Relaxed point defects in Ba4SrAu2O8 (I4/mmm)

Each is one defect in a periodic cell, named by the atoms that it adds and removes. Nearby atoms may have rearranged, and its site needn't be the most stable one. Unless it was free, the lattice is the bulk crystal's, which may come from another functional.

One Sr vacancy (Au16Ba32O64Sr7, charge -2), relaxed in r2SCAN:
119
Lattice="8.5546 -8.5546 6.9871 8.5546 8.5546 6.9871 -8.5546 -8.5546 6.9871" pbc="T T T"
Sr -4.277 -4.277 3.493
Sr 4.278 -4.278 3.494
Ba -1.914 -1.914 3.521
Ba 1.916 -1.915 3.521
Ba 1.916 1.915 3.521
Sr 4.278 4.277 3.493
O -2.045 -4.283 5.114
O 2.046 -4.283 5.114
O 4.284 -2.046 5.114
O 4.284 2.046 5.115
Au 0 -4.278 5.258
Au 4.279 0 5.259
O 0 -6.315 5.38
O 0.001 -2.23 5.406
O 2.231 0 5.406
O 6.316 0 5.38
Sr 0 -8.555 6.987
Ba -6.443 -6.443 6.988
Ba 6.443 -6.442 6.988
Ba -2.426 -6.195 6.987
Ba 2.426 -6.195 6.987
Ba -2.374 -2.374 6.987
Ba 2.375 -2.374 6.986
Ba 6.196 -2.426 6.987
Sr 0.001 0 6.987
Sr 8.555 0 6.987
Ba 2.375 2.374 6.988
Ba 6.196 2.427 6.987
Ba 6.443 6.443 6.987
O -2.172 -8.554 8.59
O 2.174 -8.555 8.588
O 0 -6.316 8.594
O 0 -2.231 8.568
O 8.555 -2.173 8.589
O 2.231 0 8.568
O 6.316 0.001 8.594
O 8.554 2.173 8.588
O -6.223 -8.555 8.732
O 6.225 -8.553 8.731
O 8.554 -6.224 8.732
Au 0 -4.278 8.716
Au 4.278 0 8.716
O 8.556 6.224 8.731
Au -4.222 -8.555 8.791
Au 4.224 -8.554 8.789
Au 8.555 -4.223 8.791
Au 8.555 4.224 8.79
O -4.274 -10.601 8.889
O 4.276 -10.601 8.887
O -4.274 -6.507 8.889
O 4.276 -6.507 8.889
O -2.046 -4.284 8.86
O 2.046 -4.284 8.859
O 6.508 -4.274 8.89
O 10.602 -4.275 8.888
O 4.283 -2.045 8.859
O 4.284 2.046 8.861
O 6.508 4.275 8.889
O 10.602 4.275 8.888
Ba -1.9 -10.455 10.481
Ba 1.901 -10.455 10.48
Ba -1.899 -6.655 10.481
Ba 1.901 -6.654 10.48
Ba 6.64 -6.64 10.509
Sr 4.278 -4.277 10.48
Ba -1.915 -1.916 10.453
Ba 1.915 -1.915 10.452
Ba 6.655 -1.9 10.481
Ba 10.455 -1.9 10.481
Ba 1.915 1.915 10.454
Ba 6.655 1.899 10.481
Ba 10.455 1.9 10.481
O -2.047 -12.83 12.073
O 2.047 -12.83 12.073
O 4.271 -10.6 12.1
O 4.272 -6.509 12.101
O -2.047 -4.28 12.073
O 2.047 -4.28 12.073
O 6.51 -4.271 12.102
O 10.601 -4.271 12.101
O 4.28 -2.048 12.073
O 12.829 -2.047 12.073
O 4.28 2.046 12.074
O 12.829 2.047 12.072
O -0.001 -14.779 12.23
Au 0 -12.779 12.171
Au 4.277 -8.555 12.245
Au 0 -4.331 12.171
Au 8.555 -4.276 12.246
O 0.001 -2.33 12.229
O 2.33 -0.002 12.23
Au 4.331 -0.001 12.172
Au 12.778 0 12.171
O 14.779 0 12.23
O 0.001 -10.728 12.373
O 2.24 -8.555 12.367
O 6.325 -8.555 12.393
O 0 -6.382 12.372
O 8.555 -6.324 12.393
O 8.555 -2.239 12.367
O 6.382 0 12.373
O 10.727 -0.001 12.372
Ba 2.359 -10.981 13.973
Ba 6.181 -6.18 13.975
Ba 2.36 -6.129 13.974
Ba 6.129 -2.359 13.975
Ba 10.981 -2.359 13.974
Ba 2.112 -2.112 13.973
O 2.239 -8.555 15.581
O 6.324 -8.554 15.555
O 8.555 -6.324 15.556
O 8.555 -2.239 15.581
Au 4.276 -8.555 15.703
Au 8.555 -4.277 15.703
O 4.271 -10.6 15.847
O 4.272 -6.509 15.847
O 6.509 -4.272 15.848
O 10.601 -4.271 15.847
Ba 6.64 -6.64 17.44
